Relaxed structures from a DFT study of the reaction GeH3* + H* → GeH2* + H2(g) (elimination from an adsorbed fragment; the group's H leaves with the other site's H, and its Ge atom bonds to that site) at the two atoms of one dimer (Si-GeH3 and Si-H) on otherwise H-covered Si(001)-2×1

They can include metastable forms and reference structures, such as a clean host or a free molecule. Learned potentials proposed many of the starting structures, and made any amorphous part.

A slab (GeH48Si112), relaxed in r2SCAN+rVV10 with the first 64 atoms held:
161
Lattice="15.3748 0 0 0 15.3748 0 0 0 25" pbc="T T F"
H 1.922 0.789 6
H 5.766 0.789 6
H 9.609 0.789 6
H 13.453 0.789 6
H 1.922 3.055 6
H 5.766 3.055 6
H 9.609 3.055 6
H 13.453 3.055 6
H 1.922 4.633 6
H 5.766 4.633 6
H 9.609 4.633 6
H 13.453 4.633 6
H 1.922 6.899 6
H 5.766 6.899 6
H 9.609 6.899 6
H 13.453 6.899 6
H 1.922 8.476 6
H 5.766 8.476 6
H 9.609 8.476 6
H 13.453 8.476 6
H 1.922 10.742 6
H 5.766 10.742 6
H 9.609 10.742 6
H 13.453 10.742 6
H 1.922 12.32 6
H 5.766 12.32 6
H 9.609 12.32 6
H 13.453 12.32 6
H 1.922 14.586 6
H 5.766 14.586 6
H 9.609 14.586 6
H 13.453 14.586 6
Si 1.922 1.922 6.968
Si 5.766 1.922 6.968
Si 9.609 1.922 6.968
Si 13.453 1.922 6.968
Si 1.922 5.766 6.968
Si 5.766 5.766 6.968
Si 9.609 5.766 6.968
Si 13.453 5.766 6.968
Si 1.922 9.609 6.968
Si 5.766 9.609 6.968
Si 9.609 9.609 6.968
Si 13.453 9.609 6.968
Si 1.922 13.453 6.968
Si 5.766 13.453 6.968
Si 9.609 13.453 6.968
Si 13.453 13.453 6.968
Si 0 1.922 8.327
Si 3.844 1.922 8.327
Si 7.687 1.922 8.327
Si 11.531 1.922 8.327
Si 0 5.766 8.327
Si 3.844 5.766 8.327
Si 7.687 5.766 8.327
Si 11.531 5.766 8.327
Si 0 9.609 8.327
Si 3.844 9.609 8.327
Si 7.687 9.609 8.327
Si 11.531 9.609 8.327
Si 0 13.453 8.327
Si 3.844 13.453 8.327
Si 7.687 13.453 8.327
Si 11.531 13.453 8.327
Si 3.877 0 9.684
Si 7.655 0 9.684
Si 11.564 0 9.684
Si 15.342 0 9.684
Si 3.875 3.843 9.682
Si 7.652 3.842 9.68
Si 11.566 3.842 9.68
Si 15.343 3.843 9.683
Si 3.879 7.687 9.687
Si 7.661 7.687 9.691
Si 11.558 7.687 9.691
Si 15.339 7.687 9.687
Si 3.875 11.532 9.682
Si 7.652 11.533 9.68
Si 11.566 11.533 9.68
Si 15.343 11.532 9.682
Si 9.609 3.838 10.946
Si 9.609 11.536 10.946
Si 1.922 0 10.958
Si 9.609 0 10.959
Si 1.922 3.844 10.958
Si 1.922 7.687 10.958
Si 9.609 7.687 10.982
Si 1.922 11.531 10.958
Si 5.766 0 11.126
Si 13.453 0 11.126
Si 5.764 3.841 11.122
Si 13.454 3.841 11.122
Si 5.77 7.687 11.132
Si 13.449 7.687 11.132
Si 5.764 11.534 11.122
Si 13.454 11.534 11.122
Si 1.922 1.922 12.274
Si 9.609 1.924 12.27
Si 9.609 5.746 12.278
Si 1.922 5.765 12.274
Si 1.922 9.609 12.274
Si 9.609 9.629 12.279
Si 1.922 13.453 12.274
Si 9.609 13.451 12.27
Si 5.765 1.922 12.527
Si 13.454 1.922 12.527
Si 5.762 5.758 12.528
Si 13.456 5.758 12.528
Si 5.762 9.617 12.528
Si 13.457 9.617 12.528
Si 5.765 13.453 12.527
Si 13.454 13.453 12.527
Si 0.109 1.922 13.768
Si 3.734 1.922 13.768
Si 7.797 1.919 13.765
Si 11.421 1.919 13.765
Si 7.793 5.727 13.767
Si 11.426 5.727 13.767
Si 0.11 5.764 13.769
Si 3.733 5.764 13.769
Si 0.11 9.61 13.769
Si 3.733 9.61 13.769
Si 7.792 9.648 13.767
Si 11.426 9.648 13.767
Si 0.109 13.453 13.768
Si 3.734 13.453 13.768
Si 7.798 13.456 13.764
Si 11.421 13.456 13.764
Si 8.398 7.687 14.889
Si 10.82 7.687 14.888
Si 0.718 0 14.987
Si 3.126 0 14.987
Si 8.406 0 14.983
Si 10.813 0 14.983
Si 0.718 3.843 14.988
Si 3.126 3.843 14.989
Si 8.406 3.824 15.006
Si 10.813 3.824 15.006
Si 0.718 7.687 14.987
Si 3.127 7.687 14.987
Si 0.718 11.532 14.989
Si 3.126 11.532 14.989
Si 8.405 11.551 15.006
Si 10.813 11.55 15.006
H 0.183 0 16.381
H 3.661 0.001 16.381
H 7.869 -0.001 16.377
H 11.35 0 16.377
H 0.182 3.842 16.382
H 3.662 3.843 16.382
H 7.864 3.822 16.398
H 11.356 3.822 16.397
H 0.183 7.687 16.382
H 3.661 7.688 16.381
H 0.182 11.532 16.383
H 3.663 11.533 16.382
H 7.863 11.553 16.397
H 11.354 11.554 16.398
Ge 9.61 7.693 16.932
H 9.61 6.43 17.787
H 9.609 8.967 17.77

A slab (GeH50Si112), relaxed in r2SCAN+rVV10 with the first 64 atoms held:
163
Lattice="15.3748 0 0 0 15.3748 0 0 0 27.5" pbc="T T F"
H 1.922 0.789 6
H 5.766 0.789 6
H 9.609 0.789 6
H 13.453 0.789 6
H 1.922 3.055 6
H 5.766 3.055 6
H 9.609 3.055 6
H 13.453 3.055 6
H 1.922 4.633 6
H 5.766 4.633 6
H 9.609 4.633 6
H 13.453 4.633 6
H 1.922 6.899 6
H 5.766 6.899 6
H 9.609 6.899 6
H 13.453 6.899 6
H 1.922 8.476 6
H 5.766 8.476 6
H 9.609 8.476 6
H 13.453 8.476 6
H 1.922 10.742 6
H 5.766 10.742 6
H 9.609 10.742 6
H 13.453 10.742 6
H 1.922 12.32 6
H 5.766 12.32 6
H 9.609 12.32 6
H 13.453 12.32 6
H 1.922 14.586 6
H 5.766 14.586 6
H 9.609 14.586 6
H 13.453 14.586 6
Si 1.922 1.922 6.968
Si 5.766 1.922 6.968
Si 9.609 1.922 6.968
Si 13.453 1.922 6.968
Si 1.922 5.766 6.968
Si 5.766 5.766 6.968
Si 9.609 5.766 6.968
Si 13.453 5.766 6.968
Si 1.922 9.609 6.968
Si 5.766 9.609 6.968
Si 9.609 9.609 6.968
Si 13.453 9.609 6.968
Si 1.922 13.453 6.968
Si 5.766 13.453 6.968
Si 9.609 13.453 6.968
Si 13.453 13.453 6.968
Si 0 1.922 8.327
Si 3.844 1.922 8.327
Si 7.687 1.922 8.327
Si 11.531 1.922 8.327
Si 0 5.766 8.327
Si 3.844 5.766 8.327
Si 7.687 5.766 8.327
Si 11.531 5.766 8.327
Si 0 9.609 8.327
Si 3.844 9.609 8.327
Si 7.687 9.609 8.327
Si 11.531 9.609 8.327
Si 0 13.453 8.327
Si 3.844 13.453 8.327
Si 7.687 13.453 8.327
Si 11.531 13.453 8.327
Si 3.876 0 9.684
Si 7.655 0 9.684
Si 11.564 0 9.684
Si 15.342 0 9.684
Si 3.877 3.844 9.684
Si 7.654 3.844 9.684
Si 11.564 3.843 9.683
Si 15.342 3.844 9.684
Si 3.876 7.687 9.684
Si 7.654 7.687 9.684
Si 11.564 7.687 9.684
Si 15.342 7.688 9.684
Si 3.877 11.531 9.684
Si 7.654 11.531 9.684
Si 11.565 11.532 9.683
Si 15.342 11.531 9.684
Si 1.922 0 10.958
Si 9.61 0 10.958
Si 1.922 3.844 10.958
Si 9.61 3.842 10.956
Si 1.922 7.687 10.959
Si 9.609 7.687 10.958
Si 1.922 11.531 10.959
Si 9.61 11.532 10.956
Si 5.765 0 11.125
Si 13.453 0 11.126
Si 5.766 3.844 11.127
Si 13.453 3.843 11.125
Si 5.765 7.687 11.126
Si 13.452 7.687 11.126
Si 5.766 11.53 11.127
Si 13.453 11.532 11.124
Si 1.922 1.922 12.274
Si 9.609 1.922 12.274
Si 1.922 5.765 12.275
Si 9.61 5.764 12.271
Si 1.922 9.609 12.275
Si 9.61 9.611 12.271
Si 1.922 13.453 12.274
Si 9.61 13.453 12.274
Si 5.765 1.922 12.527
Si 13.452 1.922 12.528
Si 5.765 5.767 12.529
Si 13.452 5.764 12.526
Si 5.764 9.608 12.53
Si 13.452 9.611 12.525
Si 5.765 13.452 12.527
Si 13.452 13.453 12.528
Si 0.109 1.922 13.767
Si 3.734 1.922 13.768
Si 7.796 1.922 13.766
Si 11.421 1.922 13.768
Si 0.107 5.763 13.766
Si 3.733 5.766 13.771
Si 7.799 5.767 13.764
Si 11.421 5.763 13.766
Si 0.107 9.61 13.765
Si 3.734 9.608 13.772
Si 7.799 9.608 13.764
Si 11.421 9.612 13.766
Si 0.109 13.452 13.767
Si 3.734 13.452 13.768
Si 7.796 13.453 13.766
Si 11.421 13.452 13.768
Si 0.717 0 14.986
Si 3.126 0 14.987
Si 8.404 0 14.986
Si 10.812 0 14.987
Si 0.716 3.844 14.988
Si 3.125 3.843 14.989
Si 8.402 3.844 14.987
Si 10.811 3.843 14.988
Si 0.709 7.687 14.983
Si 3.116 7.687 14.988
Si 8.406 7.688 14.99
Si 10.813 7.687 14.98
Si 0.717 11.53 14.987
Si 3.125 11.531 14.988
Si 8.402 11.531 14.986
Si 10.811 11.53 14.988
H 0.181 -0.001 16.38
H 3.661 0 16.381
H 7.868 0 16.38
H 11.348 0 16.381
H 0.18 3.843 16.381
H 3.66 3.843 16.383
H 7.865 3.838 16.379
H 11.347 3.845 16.382
H 0.173 7.686 16.377
H 3.633 7.687 16.388
H 11.344 7.688 16.377
H 0.18 11.529 16.38
H 3.66 11.532 16.383
H 7.864 11.535 16.379
H 11.348 11.528 16.382
H 6.037 7.717 17.189
Ge 7.564 7.69 17.208
H 8.016 6.44 17.957
H 8.059 8.916 17.97

A slab (GeH48Si112), relaxed in r2SCAN+rVV10 with the first 64 atoms held:
161
Lattice="15.3748 0 0 0 15.3748 0 0 0 27.5" pbc="T T F"
H 1.922 0.789 6
H 5.766 0.789 6
H 9.609 0.789 6
H 13.453 0.789 6
H 1.922 3.055 6
H 5.766 3.055 6
H 9.609 3.055 6
H 13.453 3.055 6
H 1.922 4.633 6
H 5.766 4.633 6
H 9.609 4.633 6
H 13.453 4.633 6
H 1.922 6.899 6
H 5.766 6.899 6
H 9.609 6.899 6
H 13.453 6.899 6
H 1.922 8.476 6
H 5.766 8.476 6
H 9.609 8.476 6
H 13.453 8.476 6
H 1.922 10.742 6
H 5.766 10.742 6
H 9.609 10.742 6
H 13.453 10.742 6
H 1.922 12.32 6
H 5.766 12.32 6
H 9.609 12.32 6
H 13.453 12.32 6
H 1.922 14.586 6
H 5.766 14.586 6
H 9.609 14.586 6
H 13.453 14.586 6
Si 1.922 1.922 6.968
Si 5.766 1.922 6.968
Si 9.609 1.922 6.968
Si 13.453 1.922 6.968
Si 1.922 5.766 6.968
Si 5.766 5.766 6.968
Si 9.609 5.766 6.968
Si 13.453 5.766 6.968
Si 1.922 9.609 6.968
Si 5.766 9.609 6.968
Si 9.609 9.609 6.968
Si 13.453 9.609 6.968
Si 1.922 13.453 6.968
Si 5.766 13.453 6.968
Si 9.609 13.453 6.968
Si 13.453 13.453 6.968
Si 0 1.922 8.327
Si 3.844 1.922 8.327
Si 7.687 1.922 8.327
Si 11.531 1.922 8.327
Si 0 5.766 8.327
Si 3.844 5.766 8.327
Si 7.687 5.766 8.327
Si 11.531 5.766 8.327
Si 0 9.609 8.327
Si 3.844 9.609 8.327
Si 7.687 9.609 8.327
Si 11.531 9.609 8.327
Si 0 13.453 8.327
Si 3.844 13.453 8.327
Si 7.687 13.453 8.327
Si 11.531 13.453 8.327
Si 3.876 0 9.684
Si 7.654 0 9.684
Si 11.564 0 9.684
Si 15.342 0 9.684
Si 3.875 3.843 9.683
Si 7.653 3.844 9.683
Si 11.565 3.843 9.683
Si 15.342 3.844 9.685
Si 3.877 7.687 9.684
Si 7.656 7.687 9.686
Si 11.565 7.687 9.684
Si 15.343 7.687 9.685
Si 3.875 11.532 9.683
Si 7.653 11.531 9.683
Si 11.565 11.532 9.683
Si 15.342 11.531 9.685
Si 1.922 0 10.959
Si 9.609 0 10.958
Si 1.922 3.844 10.959
Si 9.61 3.839 10.954
Si 1.923 7.687 10.96
Si 9.613 7.687 10.96
Si 1.922 11.53 10.96
Si 9.611 11.536 10.954
Si 5.765 0 11.126
Si 13.453 0 11.126
Si 5.763 3.842 11.124
Si 13.452 3.843 11.127
Si 5.765 7.687 11.126
Si 13.453 7.688 11.127
Si 5.763 11.532 11.124
Si 13.452 11.531 11.127
Si 1.922 1.922 12.274
Si 9.608 1.921 12.273
Si 1.924 5.766 12.277
Si 9.612 5.763 12.271
Si 1.924 9.609 12.277
Si 9.613 9.612 12.27
Si 1.922 13.452 12.275
Si 9.608 13.454 12.273
Si 5.764 1.922 12.527
Si 13.453 1.921 12.529
Si 5.76 5.764 12.525
Si 13.455 5.766 12.529
Si 5.76 9.611 12.525
Si 13.455 9.608 12.529
Si 5.764 13.453 12.527
Si 13.452 13.453 12.529
Si 0.109 1.922 13.768
Si 3.734 1.922 13.768
Si 7.796 1.922 13.767
Si 11.42 1.921 13.767
Si 0.11 5.765 13.769
Si 3.735 5.766 13.773
Si 7.794 5.756 13.753
Si 11.425 5.761 13.772
Si 0.11 9.609 13.769
Si 3.735 9.608 13.774
Si 7.795 9.619 13.75
Si 11.425 9.614 13.772
Si 0.109 13.452 13.769
Si 3.734 13.452 13.768
Si 7.796 13.453 13.767
Si 11.42 13.454 13.767
Si 10.775 7.687 14.943
Si 0.718 0 14.988
Si 3.126 0 14.988
Si 8.404 0 14.986
Si 10.812 0 14.987
Si 0.718 3.843 14.989
Si 3.127 3.843 14.99
Si 8.403 3.844 14.987
Si 10.811 3.839 14.989
Si 0.716 7.687 14.988
Si 3.125 7.687 14.994
Si 8.371 7.689 14.971
Si 0.718 11.531 14.989
Si 3.127 11.531 14.99
Si 8.403 11.531 14.987
Si 10.81 11.535 14.989
H 0.182 0 16.381
H 3.661 0.001 16.381
H 7.868 -0.001 16.38
H 11.347 0 16.381
H 0.181 3.843 16.382
H 3.662 3.842 16.384
H 7.866 3.846 16.38
H 11.346 3.839 16.383
H 0.18 7.687 16.381
H 3.651 7.686 16.39
H 0.182 11.531 16.382
H 3.662 11.533 16.384
H 7.864 11.526 16.379
H 11.345 11.536 16.383
Ge 7.27 7.712 17.065
H 6.329 8.918 17.213
H 6.455 6.434 17.322
